Relaxed structures: Fm-3m Li2S(110) on F-43m GaP(110)

1 cell of Li2S(110) on 1 of GaP(110), with [1-10] along [1-10]; the film is strained by −4.0% and −4.0% in the plane and +1.8% along its normal. The learned potential PET-MAD placed the film on the substrate, for up to three pairs of terminations. DFT then relaxed up to 6 Å on each side of the interface, with the rest of the substrate held and the rest of the film rigid, and the same atoms of each slab alone.

The interface (10 Ga, 18 Li, 10 P and 9 S atoms), relaxed in r2SCAN+rVV10:
47
Lattice="3.8427 0 0 0 5.4344 0 0 0 50.4" pbc="T T F"
P 3.837 1.202 7.321
Ga 1.916 2.338 7.921
Ga 3.842 0.001 9.37
P 1.919 4.078 9.456
P 3.842 1.336 11.347
Ga 1.922 2.704 11.385
Ga 0 0 13.283
P 1.921 4.076 13.283
P 0 1.359 15.205
Ga 1.921 2.717 15.205
Ga 0 0 17.126
P 1.921 4.076 17.126
P 0 1.359 19.047
Ga 1.921 2.717 19.047
P 1.921 4.078 20.961
Ga 3.842 5.433 20.965
P 3.842 1.371 22.885
Ga 1.921 2.716 22.873
Ga 3.842 5.309 24.68
P 1.92 3.985 24.829
Li 1.919 2.395 26.711
S 3.841 0.978 26.867
Li 1.919 5.064 27.007
Li 3.84 2.291 28.9
S 1.919 3.655 28.927
Li 3.84 5.032 28.924
S 3.84 0.945 30.948
Li 1.918 2.328 30.949
Li 1.918 4.994 30.95
Li 3.84 2.28 32.992
S 1.918 3.661 32.991
Li 3.839 5.043 32.991
S 3.84 0.944 35.027
Li 1.917 2.325 35.027
Li 1.919 4.997 35.028
Li 3.84 2.28 37.065
S 1.918 3.661 37.064
Li 3.839 5.043 37.064
S 3.84 0.944 39.074
Li 1.919 2.325 39.088
Li 1.919 4.999 39.089
Li 3.841 2.263 41.113
S 1.919 3.662 41.142
Li 3.839 5.061 41.115
S 0 0.945 43.143
Li 1.92 2.201 43.061
Li 1.92 5.12 43.065

The strained slab of Fm-3m Li2S(110) alone (18 Li and 9 S atoms), relaxed in r2SCAN+rVV10:
27
Lattice="3.8427 0 0 0 5.4344 0 0 0 30.24" pbc="T T F"
S 3.84 0.944 6.984
Li 1.919 2.211 7.058
Li 1.919 5.109 7.055
Li 3.84 2.264 9.008
S 1.919 3.661 8.985
Li 3.84 5.058 9.007
Li 1.918 2.326 11.046
Li 1.918 4.995 11.045
S 3.839 0.943 11.056
Li 3.839 2.279 13.084
S 1.917 3.66 13.083
Li 3.838 5.041 13.083
S 3.838 0.943 15.12
Li 1.916 2.324 15.12
Li 1.918 4.996 15.121
Li 3.839 2.279 17.157
S 1.917 3.66 17.156
Li 3.838 5.041 17.156
S 3.839 0.943 19.167
Li 1.918 2.323 19.18
Li 1.918 4.997 19.181
Li 3.84 2.262 21.206
S 1.918 3.661 21.234
Li 3.838 5.06 21.207
S 3.841 0.944 23.235
Li 1.919 2.2 23.154
Li 1.919 5.119 23.158
